Relaxed point defects in Zn7TeSe7Be (P3m1)

Each is one defect in a periodic cell, named by the atoms that it adds and removes. Nearby atoms may have rearranged, and its site needn't be the most stable one. Unless it was free, the lattice is the bulk crystal's, which may come from another functional.

One Se vacancy (Be7Se48Te7Zn49, charge +2), relaxed in r2SCAN:
111
Lattice="-7.9983 -6.9267 0 -9.9979 3.4634 0 -1.9996 3.4634 -26.3254" pbc="T T T"
Zn -4.007 2.32 -26.318
Zn -14.012 -1.116 -26.24
Zn -16.013 2.282 -26.238
Zn -9.958 5.736 -26.24
Zn -9.993 -1.757 -26.103
Zn -12.506 2.608 -26.082
Zn -7.479 2.586 -26.093
Te -3.991 2.316 -23.688
Te -9.989 -1.162 -23.639
Te -13.98 -1.143 -23.645
Te -16.006 2.311 -23.644
Te -11.993 2.312 -23.622
Te -7.982 2.313 -23.623
Te -9.983 5.759 -23.646
Zn -11.996 -2.318 -22.52
Zn -7.985 -2.327 -22.519
Zn -14.014 1.164 -22.507
Zn -9.984 1.152 -22.54
Zn -5.96 1.155 -22.52
Zn -11.997 4.648 -22.523
Zn -7.976 4.641 -22.507
Se -12.004 -2.317 -20.12
Se -7.998 -2.306 -20.119
Se -14.002 1.153 -20.11
Se -9.997 1.158 -20.147
Se -5.992 1.153 -20.122
Se -12 4.625 -20.123
Se -8.003 4.624 -20.11
Zn -18.006 -1.151 -19.26
Zn -13.999 -1.163 -19.261
Zn -10.004 -1.159 -19.286
Zn -6.004 -1.158 -19.261
Zn -12.002 2.308 -19.283
Zn -7.994 2.307 -19.283
Zn -4.001 2.299 -19.255
Se -9.993 -1.151 -16.861
Se -11.995 2.305 -16.859
Se -7.999 2.3 -16.859
Se -17.994 -1.155 -16.84
Se -13.994 -1.161 -16.839
Se -5.994 -1.152 -16.841
Se -3.994 2.31 -16.838
Zn -15.997 -2.316 -16.024
Zn -11.985 -2.301 -16.019
Zn -7.992 -2.3 -16.022
Zn -13.992 1.154 -16.024
Zn -9.999 1.158 -16.025
Zn -5.992 1.162 -16.021
Zn -11.992 4.618 -16.022
Se -15.999 -2.313 -13.579
Se -11.997 -2.304 -13.577
Se -7.998 -2.312 -13.578
Se -10.003 1.149 -13.582
Se -14.002 1.161 -13.58
Se -5.999 1.157 -13.578
Se -2 1.155 -13.58
Zn -14.004 -1.155 -12.759
Zn -9.997 -1.164 -12.751
Zn -12.002 2.304 -12.757
Zn -8.007 2.296 -12.756
Zn -4 2.309 -12.755
Zn -17.998 -1.164 -12.747
Zn -6.005 -1.154 -12.748
Se -7.996 -4.619 -10.28
Se -13.995 -1.157 -10.297
Se -9.994 -1.157 -10.285
Se -5.998 -1.158 -10.281
Se -11.994 2.305 -10.297
Se -7.999 2.307 -10.296
Se -3.999 2.305 -10.293
Be -15.988 -2.306 -9.672
Be -11.997 -2.306 -9.674
Be -7.995 -2.302 -9.664
Be -13.987 1.157 -9.673
Be -9.992 1.165 -9.668
Be -5.998 1.167 -9.67
Be -2 1.158 -9.671
Se -16 -2.311 -7.416
Se -12.008 -2.31 -7.419
Se -7.999 -2.305 -7.377
Se -13.994 1.145 -7.419
Se -10.002 1.16 -7.412
Se -6 1.165 -7.415
Se -2.006 1.153 -7.416
Zn -11.996 -4.615 -6.629
Zn -8.003 -4.65 -6.628
Zn -14.008 -1.164 -6.627
Zn -10.036 -1.145 -6.636
Zn -5.968 -1.139 -6.64
Zn -12.008 2.304 -6.628
Zn -8.008 2.304 -6.626
Se -8.001 -4.663 -4.119
Se -12.001 -4.617 -4.144
Se -13.992 -1.162 -4.141
Se -10.038 -1.125 -4.128
Se -5.952 -1.131 -4.132
Se -11.997 2.306 -4.143
Se -8 2.31 -4.14
Zn -7.995 -2.297 -3.976
Zn -10.03 -5.78 -3.339
Zn -15.969 -2.312 -3.333
Zn -12.006 -2.325 -3.338
Zn -3.973 -2.328 -3.341
Zn -9.994 1.188 -3.333
Zn -6.005 1.182 -3.343
Se -10.042 -5.748 -0.859
Se -3.982 -2.357 -0.862
Se -15.96 -2.343 -0.852
Se -12.02 -2.313 -0.857
Se -9.977 1.191 -0.853
Se -5.985 1.166 -0.86

One Se vacancy (Be7Se48Te7Zn49, charge -2), relaxed in r2SCAN:
111
Lattice="-7.9983 -6.9267 0 -9.9979 3.4634 0 -1.9996 3.4634 -26.3254" pbc="T T T"
Zn -9.708 -0.985 -26.236
Te -11.881 2.201 -23.951
Te -8.007 2.238 -23.815
Te -13.96 -1.221 -23.693
Te -15.926 2.237 -23.713
Te -3.975 2.232 -23.687
Te -9.971 5.722 -23.72
Te -9.953 -1.235 -23.554
Zn -13.844 1.14 -22.727
Zn -6.04 1.109 -22.68
Zn -11.946 4.445 -22.741
Zn -7.983 4.528 -22.679
Zn -11.974 -2.387 -22.599
Zn -7.918 -2.378 -22.603
Zn -9.972 1.149 -22.609
Se -13.947 1.129 -20.218
Se -5.999 1.114 -20.191
Se -11.991 4.562 -20.226
Se -7.979 4.573 -20.186
Se -11.986 -2.352 -20.135
Se -7.962 -2.356 -20.137
Se -9.985 1.124 -20.142
Zn -17.997 -1.224 -19.387
Zn -13.987 -1.178 -19.384
Zn -9.978 -1.197 -19.362
Zn -5.951 -1.197 -19.384
Zn -3.993 2.247 -19.389
Zn -7.985 2.273 -19.354
Zn -11.982 2.279 -19.343
Se -17.996 -1.172 -16.891
Se -14 -1.165 -16.889
Se -9.999 -1.169 -16.87
Se -5.987 -1.167 -16.889
Se -11.996 2.296 -16.863
Se -7.988 2.297 -16.869
Se -3.991 2.287 -16.892
Zn -7.989 -2.312 -16.053
Zn -15.996 -2.313 -16.041
Zn -12.006 -2.324 -16.05
Zn -13.995 1.143 -16.039
Zn -9.99 1.15 -16.042
Zn -5.984 1.145 -16.043
Zn -11.99 4.613 -16.036
Se -16.008 -2.295 -13.578
Se -12.023 -2.304 -13.583
Se -8.018 -2.293 -13.583
Se -14.014 1.171 -13.575
Se -10.015 1.168 -13.577
Se -6.016 1.168 -13.578
Se -2.012 1.171 -13.573
Zn -18.007 -1.142 -12.727
Zn -14.017 -1.141 -12.724
Zn -10.03 -1.147 -12.734
Zn -6.022 -1.143 -12.726
Zn -12.015 2.321 -12.726
Zn -8.021 2.318 -12.727
Zn -4.017 2.314 -12.722
Se -8.026 -4.582 -10.27
Se -14.037 -1.116 -10.267
Se -10.031 -1.119 -10.278
Se -6.031 -1.122 -10.269
Se -4.025 2.337 -10.265
Se -12.03 2.352 -10.268
Se -8.025 2.351 -10.269
Be -16.036 -2.25 -9.567
Be -12.039 -2.268 -9.6
Be -8.03 -2.265 -9.588
Be -14.031 1.209 -9.578
Be -10.03 1.221 -9.597
Be -6.028 1.196 -9.581
Be -2.015 1.212 -9.569
Se -12.053 -2.273 -7.393
Se -8.047 -2.258 -7.376
Se -14.047 1.216 -7.358
Se -10.036 1.24 -7.388
Se -6.033 1.188 -7.364
Se -16.054 -2.236 -7.343
Se -2.004 1.23 -7.345
Zn -10.061 -1.083 -6.567
Zn -12.032 -4.584 -6.491
Zn -14.031 -1.104 -6.495
Zn -12.047 2.372 -6.493
Zn -8.025 2.363 -6.493
Zn -8.028 -4.524 -6.362
Zn -6.074 -1.123 -6.442
Se -10.075 -1.039 -4.185
Se -12.003 -4.573 -4.076
Se -14.025 -1.091 -4.081
Se -12.054 2.421 -4.069
Se -8.007 2.378 -4.081
Se -6.088 -1.107 -4.028
Se -7.992 -4.391 -3.934
Zn -12.007 -2.244 -3.269
Zn -10.047 1.248 -3.268
Zn -9.942 -5.65 -3.183
Zn -16.035 -2.233 -3.204
Zn -4.049 -2.237 -3.205
Zn -5.998 1.217 -3.162
Zn -8.123 -1.926 -2.765
Se -15.833 -2.416 -0.794
Se -11.791 -2.324 -0.848
Se -4.096 -2.292 -0.787
Zn -9.411 -1.309 -0.772
Se -5.919 0.95 -0.78
Se -9.997 1.17 -0.843
Se -9.828 -5.675 -0.741
Zn -11.993 -4.663 -0.06
Zn -6.685 -2.268 -0.109
Zn -13.827 -1.159 -0.081
Zn -7.874 2.183 -0.087
Zn -2.017 -1.115 -0.035

One Se vacancy (Be7Se48Te7Zn49, charge +1, atomic moments summing to 0.4 μB), relaxed in r2SCAN:
111
Lattice="-7.9983 -6.9267 0 -9.9979 3.4634 0 -1.9996 3.4634 -26.3254" pbc="T T T"
Zn -14.024 -1.125 -26.264
Zn -15.922 2.316 -26.269
Zn -11.844 2.298 -26.322
Zn -4.045 2.305 -26.311
Zn -10.007 5.766 -26.305
Zn -9.985 -1.521 -26.16
Zn -7.989 2.368 -26.237
Te -13.991 -1.15 -23.658
Te -15.983 2.31 -23.658
Te -11.985 2.306 -23.695
Te -8 2.308 -23.653
Te -3.995 2.312 -23.682
Te -9.996 5.773 -23.681
Te -9.987 -1.121 -23.638
Zn -11.992 -2.307 -22.56
Zn -7.983 -2.314 -22.564
Zn -13.98 1.164 -22.556
Zn -5.979 1.158 -22.555
Zn -11.993 4.616 -22.578
Zn -7.995 4.64 -22.558
Zn -10.009 1.208 -22.533
Se -12.004 4.62 -20.156
Se -11.996 -2.31 -20.144
Se -8 -2.314 -20.146
Se -13.998 1.156 -20.14
Se -10.001 1.154 -20.128
Se -6.002 1.153 -20.14
Se -7.999 4.623 -20.141
Zn -18.008 -1.164 -19.315
Zn -13.994 -1.158 -19.314
Zn -9.997 -1.166 -19.312
Zn -6.007 -1.164 -19.315
Zn -12.008 2.312 -19.313
Zn -7.998 2.312 -19.312
Zn -4.005 2.303 -19.313
Se -17.995 -1.155 -16.871
Se -13.996 -1.159 -16.869
Se -9.994 -1.157 -16.868
Se -5.994 -1.156 -16.87
Se -11.998 2.308 -16.869
Se -7.993 2.305 -16.868
Se -3.995 2.308 -16.869
Zn -15.998 -2.309 -16.034
Zn -11.994 -2.305 -16.033
Zn -7.989 -2.303 -16.034
Zn -13.993 1.152 -16.033
Zn -9.995 1.159 -16.037
Zn -5.988 1.156 -16.031
Zn -11.992 4.623 -16.033
Se -15.998 -2.31 -13.581
Se -12.001 -2.306 -13.582
Se -7.997 -2.31 -13.581
Se -14.001 1.157 -13.581
Se -10.003 1.151 -13.584
Se -5.998 1.157 -13.579
Se -2.001 1.157 -13.582
Zn -8.008 2.299 -12.751
Zn -17.999 -1.162 -12.743
Zn -14.004 -1.156 -12.745
Zn -9.999 -1.164 -12.75
Zn -6.003 -1.155 -12.744
Zn -12.003 2.305 -12.749
Zn -4 2.309 -12.746
Se -7.997 -4.618 -10.278
Se -13.997 -1.156 -10.284
Se -9.997 -1.155 -10.285
Se -6 -1.157 -10.28
Se -11.997 2.307 -10.287
Se -8 2.309 -10.289
Se -4 2.306 -10.284
Be -15.993 -2.302 -9.644
Be -11.997 -2.303 -9.649
Be -7.999 -2.3 -9.642
Be -13.992 1.16 -9.647
Be -9.996 1.165 -9.646
Be -5.999 1.165 -9.647
Be -2 1.161 -9.647
Se -15.996 -2.307 -7.395
Se -12.011 -2.31 -7.403
Se -8.009 -2.312 -7.381
Se -13.996 1.153 -7.399
Se -10.003 1.163 -7.398
Se -6.002 1.165 -7.4
Se -2.008 1.154 -7.397
Zn -12.002 -4.617 -6.577
Zn -8.004 -4.643 -6.582
Zn -14.002 -1.156 -6.569
Zn -10.028 -1.148 -6.598
Zn -5.993 -1.147 -6.609
Zn -12.006 2.306 -6.574
Zn -8.008 2.305 -6.575
Se -12.009 -4.621 -4.115
Se -8.004 -4.649 -4.089
Se -13.98 -1.157 -4.105
Se -10.034 -1.12 -4.115
Se -5.968 -1.133 -4.118
Se -12.005 2.312 -4.111
Se -8.002 2.317 -4.115
Zn -8.005 -2.289 -3.744
Zn -10.031 -5.774 -3.283
Zn -15.965 -2.304 -3.284
Zn -11.997 -2.332 -3.262
Zn -3.981 -2.321 -3.273
Zn -9.995 1.201 -3.269
Zn -6.013 1.18 -3.278
Se -10.029 -5.749 -0.829
Se -15.939 -2.287 -0.829
Se -11.907 -2.296 -0.813
Se -4.073 -2.305 -0.821
Se -10.012 1.16 -0.824
Se -6.008 1.15 -0.826

One Se vacancy (Be7Se48Te7Zn49, charge -1, atomic moments summing to 0.5 μB), loosely relaxed in r2SCAN:
111
Lattice="-7.9983 -6.9267 0 -9.9979 3.4634 0 -1.9996 3.4634 -26.3254" pbc="T T T"
Zn -9.749 -0.996 -26.281
Te -11.889 2.211 -23.948
Te -8.01 2.235 -23.874
Te -13.979 -1.222 -23.7
Te -15.916 2.236 -23.713
Te -3.99 2.243 -23.687
Te -9.999 5.737 -23.716
Te -9.947 -1.197 -23.626
Zn -13.853 1.132 -22.694
Zn -6.05 1.106 -22.678
Zn -11.971 4.465 -22.731
Zn -8.007 4.527 -22.688
Zn -11.969 -2.369 -22.622
Zn -7.924 -2.357 -22.605
Zn -9.956 1.176 -22.607
Se -7.971 -2.351 -20.157
Se -11.976 -2.348 -20.169
Se -13.949 1.127 -20.219
Se -9.985 1.13 -20.162
Se -6.01 1.123 -20.209
Se -11.996 4.56 -20.242
Se -7.985 4.568 -20.212
Zn -18 -1.223 -19.391
Zn -13.986 -1.189 -19.391
Zn -9.981 -1.192 -19.352
Zn -5.958 -1.19 -19.387
Zn -3.995 2.251 -19.392
Zn -11.984 2.281 -19.338
Zn -7.989 2.278 -19.338
Se -17.995 -1.171 -16.907
Se -14 -1.166 -16.906
Se -10.001 -1.168 -16.879
Se -5.987 -1.165 -16.904
Se -11.997 2.298 -16.872
Se -7.989 2.297 -16.872
Se -3.991 2.288 -16.907
Zn -12.008 -2.323 -16.052
Zn -7.989 -2.312 -16.06
Zn -15.995 -2.309 -16.044
Zn -13.996 1.143 -16.042
Zn -5.982 1.145 -16.044
Zn -9.993 1.151 -16.042
Zn -11.99 4.617 -16.039
Se -16.006 -2.297 -13.582
Se -12.018 -2.302 -13.586
Se -8.011 -2.293 -13.592
Se -14.008 1.166 -13.579
Se -10.012 1.165 -13.579
Se -6.009 1.17 -13.58
Se -2.007 1.171 -13.578
Zn -18.003 -1.142 -12.733
Zn -14.015 -1.146 -12.725
Zn -10.021 -1.15 -12.739
Zn -6.014 -1.142 -12.735
Zn -12.012 2.32 -12.73
Zn -8.018 2.316 -12.729
Zn -4.009 2.317 -12.725
Se -8.016 -4.582 -10.267
Se -14.022 -1.119 -10.259
Se -10.02 -1.123 -10.273
Se -6.022 -1.122 -10.269
Se -12.019 2.346 -10.262
Se -8.019 2.346 -10.263
Se -4.016 2.337 -10.258
Be -16.025 -2.252 -9.573
Be -12.016 -2.266 -9.591
Be -8.02 -2.265 -9.594
Be -14.024 1.209 -9.581
Be -10.019 1.203 -9.589
Be -6.02 1.194 -9.583
Be -2.004 1.209 -9.576
Se -12.024 -2.267 -7.364
Se -8.03 -2.262 -7.365
Se -10.029 1.209 -7.361
Se -6.024 1.184 -7.352
Se -16.041 -2.244 -7.335
Se -14.035 1.218 -7.348
Se -1.994 1.225 -7.338
Zn -12.023 -4.587 -6.501
Zn -14.02 -1.105 -6.507
Zn -10.022 -1.109 -6.511
Zn -12.029 2.368 -6.499
Zn -8.022 2.355 -6.502
Zn -8.018 -4.528 -6.386
Zn -6.061 -1.126 -6.446
Se -12.013 -4.584 -4.074
Se -14.003 -1.095 -4.078
Se -10.016 -1.075 -4.084
Se -12.042 2.391 -4.063
Se -8.011 2.382 -4.078
Se -6.088 -1.121 -4.01
Se -8.001 -4.413 -3.924
Zn -12.002 -2.264 -3.266
Zn -10.028 1.248 -3.257
Zn -9.972 -5.681 -3.207
Zn -16.013 -2.231 -3.225
Zn -4.043 -2.244 -3.211
Zn -6.014 1.212 -3.186
Zn -8.09 -2.029 -2.768
Se -9.852 -5.705 -0.764
Se -15.844 -2.354 -0.799
Se -11.795 -2.353 -0.84
Se -4.139 -2.299 -0.791
Se -5.984 0.967 -0.789
Se -10.012 1.139 -0.83
Zn -9.465 -1.321 -0.52
Zn -6.715 -1.987 -0.2
Zn -13.811 -1.148 -0.053
Zn -7.928 2.225 -0.053
Zn -12.007 -4.702 -0.049
Zn -2.051 -1.136 -0.001

One Te vacancy (Be7Se49Te6Zn49, charge +2), loosely relaxed in r2SCAN:
111
Lattice="-7.9983 -6.9267 0 -9.9979 3.4634 0 -1.9996 3.4634 -26.3254" pbc="T T T"
Te -13.95 -1.136 -23.71
Te -12.037 2.199 -23.701
Te -7.999 2.231 -23.707
Te -16.092 2.388 -23.703
Te -3.866 2.369 -23.705
Te -10.027 5.794 -23.702
Zn -7.984 4.595 -22.61
Zn -14.118 1.171 -22.54
Zn -5.905 1.241 -22.537
Zn -11.958 4.529 -22.538
Zn -12.28 -2.46 -22.387
Zn -17.709 0.991 -22.393
Zn -10.009 1.496 -22.396
Se -7.999 4.611 -20.175
Se -12.003 -2.308 -20.069
Se -7.998 -2.318 -20.076
Se -14.014 1.155 -20.137
Se -9.995 1.153 -20.078
Se -5.99 1.163 -20.136
Se -11.997 4.599 -20.136
Zn -17.997 -1.208 -19.257
Zn -14.041 -1.147 -19.252
Zn -9.996 -1.16 -19.248
Zn -5.981 -1.139 -19.246
Zn -12.027 2.305 -19.246
Zn -7.972 2.328 -19.249
Zn -3.992 2.27 -19.244
Se -17.99 -1.168 -16.845
Se -14.005 -1.159 -16.838
Se -9.997 -1.159 -16.843
Se -5.992 -1.154 -16.832
Se -12.001 2.306 -16.834
Se -7.986 2.307 -16.837
Se -3.99 2.299 -16.831
Zn -15.997 -2.311 -15.972
Zn -12.002 -2.309 -15.991
Zn -7.99 -2.314 -16
Zn -13.992 1.148 -15.973
Zn -9.992 1.161 -15.998
Zn -5.987 1.154 -15.969
Zn -11.984 4.621 -15.972
Se -16.003 -2.31 -13.553
Se -11.997 -2.304 -13.565
Se -7.995 -2.309 -13.573
Se -14 1.15 -13.552
Se -10.004 1.151 -13.571
Se -1.999 1.155 -13.552
Se -6 1.16 -13.549
Zn -17.999 -1.155 -12.728
Zn -14.005 -1.166 -12.729
Zn -9.993 -1.162 -12.736
Zn -6.002 -1.157 -12.731
Zn -12.004 2.301 -12.732
Zn -8.015 2.302 -12.731
Zn -3.997 2.311 -12.729
Se -7.995 -4.62 -10.275
Se -13.996 -1.157 -10.28
Se -9.996 -1.157 -10.284
Se -5.998 -1.158 -10.28
Se -11.994 2.307 -10.282
Se -7.999 2.308 -10.282
Se -3.997 2.306 -10.279
Be -15.993 -2.303 -9.638
Be -11.993 -2.303 -9.645
Be -7.995 -2.303 -9.64
Be -13.992 1.161 -9.645
Be -9.993 1.16 -9.644
Be -5.997 1.161 -9.644
Be -1.994 1.162 -9.641
Se -16.004 -2.313 -7.391
Se -11.997 -2.306 -7.404
Se -7.997 -2.315 -7.393
Se -10.002 1.149 -7.402
Se -14.004 1.156 -7.404
Se -5.999 1.159 -7.403
Se -1.999 1.155 -7.394
Zn -12.001 -4.616 -6.607
Zn -8.003 -4.627 -6.586
Zn -14.001 -1.158 -6.615
Zn -10 -1.162 -6.603
Zn -6.001 -1.15 -6.605
Zn -12.005 2.298 -6.612
Zn -8.009 2.294 -6.601
Se -12.015 -4.612 -4.135
Se -7.999 -4.623 -4.086
Se -10.002 -1.153 -4.13
Se -5.987 -1.151 -4.131
Se -13.987 -1.147 -4.14
Se -11.993 2.301 -4.138
Se -8.004 2.3 -4.129
Zn -10.034 -5.783 -3.367
Zn -15.959 -2.318 -3.357
Zn -7.992 -2.273 -3.357
Zn -11.997 -2.306 -3.343
Zn -3.988 -2.303 -3.341
Zn -9.999 1.157 -3.335
Zn -6.005 1.156 -3.335
Se -10.046 -5.8 -0.864
Se -15.965 -2.339 -0.852
Se -7.996 -2.26 -0.85
Se -12.017 -2.304 -0.849
Se -3.989 -2.306 -0.848
Se -9.999 1.144 -0.84
Se -6 1.153 -0.84
Zn -8.01 -4.625 -0.693
Zn -12.019 -4.605 -0.051
Zn -10.029 -1.167 -0.048
Zn -5.972 -1.156 -0.049
Zn -1.99 -1.176 -0.047
Zn -14.001 -1.14 -0.048
Zn -8.006 2.276 -0.042

One Te vacancy (Be7Se49Te6Zn49, charge -2), loosely relaxed in r2SCAN:
111
Lattice="-7.9983 -6.9267 0 -9.9979 3.4634 0 -1.9996 3.4634 -26.3254" pbc="T T T"
Zn -13.945 -1.129 -26.225
Zn -16.067 2.341 -26.211
Zn -12.009 2.343 -26.24
Zn -8.027 2.349 -26.247
Zn -3.984 2.396 -26.241
Zn -9.997 5.852 -26.239
Zn -10.007 -0.934 -26.059
Zn -10.015 -0.131 -23.822
Te -11.93 2.014 -23.659
Te -8.216 2.102 -23.654
Te -13.742 -1.353 -23.599
Te -16.251 2.286 -23.581
Te -3.848 2.352 -23.616
Te -9.947 5.903 -23.615
Zn -14.146 1.058 -22.707
Zn -5.986 1.242 -22.677
Zn -11.848 4.402 -22.715
Zn -7.953 4.5 -22.659
Zn -11.241 -2.112 -22.608
Zn -8.717 -2.067 -22.594
Se -14.013 1.122 -20.2
Se -10.005 1.08 -20.235
Se -5.999 1.147 -20.18
Se -11.988 4.551 -20.209
Se -7.999 4.57 -20.177
Se -11.963 -2.32 -20.133
Se -8.034 -2.323 -20.123
Zn -18.013 -1.183 -19.401
Zn -13.992 -1.195 -19.396
Zn -6.013 -1.187 -19.398
Zn -11.937 2.214 -19.402
Zn -8.085 2.224 -19.393
Zn -3.981 2.286 -19.399
Zn -10.001 -1.126 -19.264
Se -18.005 -1.18 -16.891
Se -14.001 -1.176 -16.889
Se -5.996 -1.17 -16.89
Se -11.998 2.278 -16.89
Se -7.996 2.285 -16.885
Se -3.991 2.282 -16.891
Se -10.003 -1.165 -16.797
Zn -16.001 -2.327 -16.089
Zn -12.011 -2.332 -16.065
Zn -7.986 -2.326 -16.073
Zn -13.996 1.138 -16.08
Zn -5.99 1.142 -16.075
Zn -11.995 4.587 -16.074
Zn -9.995 1.161 -16.046
Se -16 -2.314 -13.597
Se -12.008 -2.314 -13.579
Se -7.996 -2.316 -13.583
Se -14.001 1.149 -13.591
Se -6.002 1.149 -13.587
Se -10.006 1.153 -13.566
Se -2.004 1.152 -13.589
Zn -10.002 -1.167 -12.75
Zn -8.007 2.301 -12.75
Zn -17.998 -1.167 -12.747
Zn -14.01 -1.163 -12.743
Zn -6 -1.161 -12.744
Zn -12.009 2.304 -12.746
Zn -4.004 2.301 -12.747
Se -7.998 -4.612 -10.273
Se -14.001 -1.144 -10.274
Se -10.001 -1.145 -10.275
Se -5.996 -1.143 -10.272
Se -11.999 2.319 -10.275
Se -7.997 2.32 -10.279
Se -3.999 2.316 -10.275
Be -15.993 -2.29 -9.605
Be -12 -2.29 -9.613
Be -7.998 -2.285 -9.61
Be -13.991 1.175 -9.607
Be -9.994 1.18 -9.612
Be -5.996 1.181 -9.609
Be -2 1.174 -9.605
Se -16.003 -2.284 -7.374
Se -12.011 -2.287 -7.385
Se -8.004 -2.275 -7.38
Se -13.992 1.172 -7.378
Se -10.001 1.191 -7.382
Se -5.996 1.19 -7.38
Se -2.004 1.179 -7.374
Zn -11.997 -4.591 -6.498
Zn -8.004 -4.591 -6.511
Zn -14.008 -1.138 -6.501
Zn -10.022 -1.124 -6.542
Zn -5.992 -1.122 -6.538
Zn -12.002 2.328 -6.495
Zn -8.002 2.328 -6.506
Se -11.991 -4.569 -4.072
Se -7.991 -4.564 -4.095
Se -13.996 -1.106 -4.073
Se -10.03 -1.097 -4.117
Se -5.965 -1.087 -4.113
Se -7.991 2.349 -4.076
Se -11.989 2.357 -4.069
Zn -7.994 -2.21 -3.31
Zn -9.981 -5.711 -3.198
Zn -15.995 -2.255 -3.198
Zn -12.002 -2.263 -3.193
Zn -3.99 -2.257 -3.198
Zn -9.989 1.198 -3.202
Zn -5.986 1.208 -3.192
Se -8.014 -2.158 -0.937
Se -9.938 -5.691 -0.793
Se -12.037 -2.256 -0.762
Se -3.988 -2.252 -0.767
Se -16.064 -2.227 -0.791
Se -9.994 1.209 -0.772
Se -5.979 1.223 -0.759

One Te vacancy (Be7Se49Te6Zn49, charge -1, atomic moments summing to 0.5 μB), loosely relaxed in r2SCAN:
111
Lattice="-7.9983 -6.9267 0 -9.9979 3.4634 0 -1.9996 3.4634 -26.3254" pbc="T T T"
Zn -12.033 2.338 -26.251
Zn -13.964 -1.127 -26.231
Zn -16.04 2.357 -26.236
Zn -7.994 2.364 -26.246
Zn -3.981 2.374 -26.248
Zn -10.005 5.829 -26.248
Zn -10.008 -0.963 -26.104
Te -11.958 2.003 -23.664
Te -8.187 2.102 -23.652
Te -13.794 -1.356 -23.608
Zn -10.019 -0.01 -23.604
Te -16.198 2.307 -23.608
Te -3.834 2.338 -23.622
Te -9.963 5.899 -23.622
Zn -11.329 -2.11 -22.669
Zn -8.621 -2.046 -22.662
Zn -14.155 1.033 -22.659
Zn -11.845 4.392 -22.663
Zn -5.967 1.24 -22.644
Zn -7.983 4.507 -22.595
Se -10.004 1.077 -20.29
Se -11.937 -2.315 -20.194
Se -8.06 -2.314 -20.188
Se -14.02 1.118 -20.192
Se -5.996 1.154 -20.181
Se -11.984 4.542 -20.199
Se -7.999 4.568 -20.156
Zn -18.017 -1.172 -19.397
Zn -13.972 -1.205 -19.396
Zn -6.032 -1.186 -19.408
Zn -11.93 2.202 -19.399
Zn -8.091 2.212 -19.387
Zn -3.971 2.293 -19.401
Zn -10.002 -1.109 -19.263
Se -18.001 -1.161 -16.909
Se -13.992 -1.184 -16.907
Se -6.002 -1.176 -16.916
Se -11.994 2.281 -16.91
Se -8.003 2.281 -16.901
Se -3.992 2.295 -16.913
Se -10.001 -1.164 -16.818
Zn -16.003 -2.325 -16.099
Zn -7.986 -2.317 -16.055
Zn -13.994 1.136 -16.096
Zn -5.988 1.14 -16.092
Zn -11.993 4.599 -16.094
Zn -12.006 -2.33 -16.05
Zn -9.999 1.161 -16.04
Se -15.999 -2.312 -13.613
Se -12.01 -2.312 -13.581
Se -7.995 -2.315 -13.583
Se -14.002 1.153 -13.611
Se -10.003 1.157 -13.572
Se -5.998 1.152 -13.609
Se -2.004 1.153 -13.612
Zn -17.999 -1.171 -12.752
Zn -10.003 -1.165 -12.751
Zn -12.01 2.307 -12.75
Zn -7.998 2.303 -12.752
Zn -14.014 -1.155 -12.745
Zn -5.998 -1.155 -12.747
Zn -4.002 2.3 -12.749
Se -7.998 -4.611 -10.279
Se -14.001 -1.141 -10.274
Se -10 -1.145 -10.276
Se -5.996 -1.141 -10.275
Se -12 2.32 -10.277
Se -7.996 2.32 -10.279
Se -4 2.318 -10.276
Be -15.994 -2.289 -9.611
Be -11.998 -2.287 -9.611
Be -7.997 -2.284 -9.613
Be -13.994 1.179 -9.606
Be -9.995 1.179 -9.611
Be -5.996 1.181 -9.607
Be -1.999 1.175 -9.611
Se -16.002 -2.283 -7.37
Se -12.005 -2.285 -7.37
Se -8.002 -2.278 -7.374
Se -13.993 1.173 -7.364
Se -10 1.188 -7.37
Se -5.998 1.183 -7.366
Se -2.006 1.181 -7.371
Zn -11.998 -4.593 -6.503
Zn -8.005 -4.594 -6.528
Zn -14.008 -1.14 -6.504
Zn -10.01 -1.126 -6.531
Zn -5.997 -1.13 -6.524
Zn -12.001 2.335 -6.503
Zn -8.002 2.332 -6.509
Se -11.991 -4.574 -4.06
Se -7.991 -4.575 -4.085
Se -14.001 -1.11 -4.06
Se -10.018 -1.108 -4.087
Se -5.983 -1.101 -4.081
Se -11.99 2.355 -4.057
Se -7.997 2.356 -4.061
Zn -7.999 -2.249 -3.281
Zn -9.979 -5.711 -3.207
Zn -16.001 -2.25 -3.191
Zn -12.005 -2.263 -3.206
Zn -3.989 -2.257 -3.207
Zn -9.991 1.195 -3.209
Zn -5.993 1.206 -3.212
Se -8.004 -2.192 -0.862
Se -9.936 -5.693 -0.763
Se -12.038 -2.268 -0.766
Se -3.985 -2.249 -0.768
Se -9.996 1.194 -0.768
Se -5.985 1.221 -0.764
Se -16.065 -2.224 -0.747
